Relaxed structures from a DFT study of the (411) twin boundary in β-Sn

They can include metastable forms and reference structures, such as a clean host or a free molecule. Learned potentials proposed many of the starting structures, and made any amorphous part.

One form of the boundary (Sn44), relaxed in r2SCAN:
{"group": "P2_1", "cell": {"a": 6.339, "b": 28.897, "c": 6.692, "beta": 92.78}, "sites": [["Sn", "2a", 0.0023, 0.6416, 0.1373], ["Sn", "2a", 0.0502, 0.9017, 0.6481], ["Sn", "2a", 0.0512, 0.4159, 0.9167], ["Sn", "2a", 0.0923, 0.1263, 0.43], ["Sn", "2a", 0.1199, 0.5401, 0.0843], ["Sn", "2a", 0.1633, 0.0034, 0.5937], ["Sn", "2a", 0.1652, 0.7733, 0.4002], ["Sn", "2a", 0.1654, 0.776, 0.844], ["Sn", "2a", 0.1719, 0.3114, 0.8847], ["Sn", "2a", 0.2253, 0.5499, 0.6465], ["Sn", "2a", 0.2334, 0.2264, 0.3823], ["Sn", "2a", 0.2661, 0.9933, 0.1569], ["Sn", "2a", 0.2817, 0.3287, 0.4372], ["Sn", "2a", 0.2961, 0.6753, 0.8227], ["Sn", "2a", 0.3194, 0.2151, 0.9456], ["Sn", "2a", 0.3411, 0.8691, 0.326], ["Sn", "2a", 0.3426, 0.4486, 0.5967], ["Sn", "2a", 0.3879, 0.0943, 0.1075], ["Sn", "2a", 0.3908, 0.6845, 0.3729], ["Sn", "2a", 0.437, 0.4606, 0.1583], ["Sn", "2a", 0.4399, 0.8591, 0.8937], ["Sn", "2a", 0.4802, 0.082, 0.6685]]}

One form of the boundary (Sn44), relaxed in r2SCAN:
{"group": "P2_1", "cell": {"a": 6.339, "b": 28.897, "c": 6.692, "beta": 92.78}, "sites": [["Sn", "2a", 0.0198, 0.8711, 0.3315], ["Sn", "2a", 0.0601, 0.0939, 0.1063], ["Sn", "2a", 0.063, 0.4925, 0.8416], ["Sn", "2a", 0.1092, 0.2686, 0.627], ["Sn", "2a", 0.1121, 0.8587, 0.8925], ["Sn", "2a", 0.1574, 0.5045, 0.4033], ["Sn", "2a", 0.1589, 0.0839, 0.6739], ["Sn", "2a", 0.1806, 0.7379, 0.0545], ["Sn", "2a", 0.204, 0.2778, 0.1773], ["Sn", "2a", 0.2183, 0.6244, 0.5628], ["Sn", "2a", 0.2339, 0.9598, 0.8431], ["Sn", "2a", 0.2666, 0.7267, 0.6178], ["Sn", "2a", 0.2747, 0.4032, 0.3535], ["Sn", "2a", 0.3281, 0.6416, 0.1154], ["Sn", "2a", 0.3346, 0.177, 0.1559], ["Sn", "2a", 0.3348, 0.1798, 0.5998], ["Sn", "2a", 0.3367, 0.9497, 0.4063], ["Sn", "2a", 0.3801, 0.413, 0.9157], ["Sn", "2a", 0.4077, 0.8268, 0.57], ["Sn", "2a", 0.4488, 0.5371, 0.0833], ["Sn", "2a", 0.4498, 0.0514, 0.3519], ["Sn", "2a", 0.4977, 0.3115, 0.8626]]}

One form of the boundary (Sn44), relaxed in r2SCAN:
{"group": "P2_1", "cell": {"a": 6.339, "b": 28.897, "c": 6.692, "beta": 92.78}, "sites": [["Sn", "2a", 0.0199, 0.6273, 0.8315], ["Sn", "2a", 0.0597, 0.4045, 0.6061], ["Sn", "2a", 0.0629, 0.006, 0.3417], ["Sn", "2a", 0.1095, 0.2298, 0.127], ["Sn", "2a", 0.112, 0.6397, 0.3924], ["Sn", "2a", 0.1576, 0.9939, 0.9035], ["Sn", "2a", 0.1588, 0.4145, 0.174], ["Sn", "2a", 0.1802, 0.7605, 0.5544], ["Sn", "2a", 0.2043, 0.2206, 0.6775], ["Sn", "2a", 0.2183, 0.874, 0.0626], ["Sn", "2a", 0.2339, 0.5386, 0.3428], ["Sn", "2a", 0.2665, 0.7717, 0.118], ["Sn", "2a", 0.2747, 0.0952, 0.8536], ["Sn", "2a", 0.3281, 0.8568, 0.6151], ["Sn", "2a", 0.3343, 0.3214, 0.6561], ["Sn", "2a", 0.3347, 0.3187, 0.0994], ["Sn", "2a", 0.3367, 0.5487, 0.9061], ["Sn", "2a", 0.3802, 0.0854, 0.4158], ["Sn", "2a", 0.4076, 0.6716, 0.0701], ["Sn", "2a", 0.4488, 0.9613, 0.5834], ["Sn", "2a", 0.4496, 0.4469, 0.8518], ["Sn", "2a", 0.4982, 0.187, 0.3627]]}

The cleaved cell (Sn44), relaxed in r2SCAN:
44
Lattice="6.6919 0 0 0.3072 6.3316 0 0 0 41.8974" pbc="T T F"
Sn 5.981 0.172 6.915
Sn 3.42 1.97 7.3
Sn 4.363 4.661 8.199
Sn 1.231 4.363 8.321
Sn 6.017 2.141 9.238
Sn 2.824 1.454 10.119
Sn 0.893 5.95 10.798
Sn 4.623 5.334 11.065
Sn 2.403 3.548 12.115
Sn 6.107 2.877 12.409
Sn 3.938 0.962 13.456
Sn 0.929 0.431 13.728
Sn 5.818 4.816 14.741
Sn 2.828 4.244 15.017
Sn 0.606 2.371 16.06
Sn 4.319 1.79 16.352
Sn 2.469 6.222 17.335
Sn 6.165 5.658 17.637
Sn 3.944 3.745 18.597
Sn 0.988 3.235 19.011
Sn 5.549 1.317 20.059
Sn 2.455 0.74 20.274
Sn 0.596 5.189 21.21
Sn 4.323 4.706 21.453
Sn 2.808 2.142 22.85
Sn 5.748 2.137 22.987
Sn 1.004 4.255 23.983
Sn 4.106 4.829 24.48
Sn 6.022 0.368 25.36
Sn 2.282 0.952 25.596
Sn 4.484 2.797 26.694
Sn 0.781 3.376 27.011
Sn 2.973 5.307 27.879
Sn 5.923 5.929 28.298
Sn 1.208 1.348 29.261
Sn 4.103 2.108 29.64
Sn 6.412 3.853 30.513
Sn 2.603 4.64 30.864
Sn 4.93 6.301 31.922
Sn 0.734 0.968 32.21
Sn 3.222 2.131 33.548
Sn 5.881 3.671 33.498
Sn 1.926 4.806 33.847
Sn 4.382 5.975 34.982

The cleaved cell (Sn44), relaxed in r2SCAN:
44
Lattice="6.6919 0 0 0.3072 6.3316 0 0 0 41.8974" pbc="T T F"
Sn 2.6 3.293 6.626
Sn 4.288 5.287 7.949
Sn 0.373 4.426 8.038
Sn 2.988 1.616 9.008
Sn 5.833 2.171 9.445
Sn 1.082 6.164 10.302
Sn 4.714 5.161 10.871
Sn 2.532 3.294 11.725
Sn 6.285 2.872 12.261
Sn 4.05 0.931 13.045
Sn 1.095 0.287 13.334
Sn 5.84 4.829 14.458
Sn 2.87 4.154 14.672
Sn 0.716 2.272 15.8
Sn 4.423 1.692 15.974
Sn 2.537 6.113 16.944
Sn 6.24 5.58 17.363
Sn 4.022 3.634 18.245
Sn 1.081 3.101 18.705
Sn 5.59 1.225 19.704
Sn 2.531 0.617 19.927
Sn 0.661 5.105 20.875
Sn 4.397 4.56 21.134
Sn 2.815 1.972 22.543
Sn 5.779 2.028 22.614
Sn 1.024 4.137 23.653
Sn 4.066 4.803 24.096
Sn 6.022 0.27 25.007
Sn 2.274 0.85 25.329
Sn 4.492 2.73 26.254
Sn 0.765 3.316 26.674
Sn 2.976 5.216 27.633
Sn 5.978 5.776 27.948
Sn 1.116 1.385 28.908
Sn 4.065 2.069 29.234
Sn 6.348 3.8 30.312
Sn 2.585 4.473 30.594
Sn 4.841 6.317 31.311
Sn 0.71 0.699 32.07
Sn 3.031 2.438 32.799
Sn 5.902 3.245 33.342
Sn 1.698 5.001 34.163
Sn 4.533 5.89 34.204
Sn 6.556 0.99 35.272
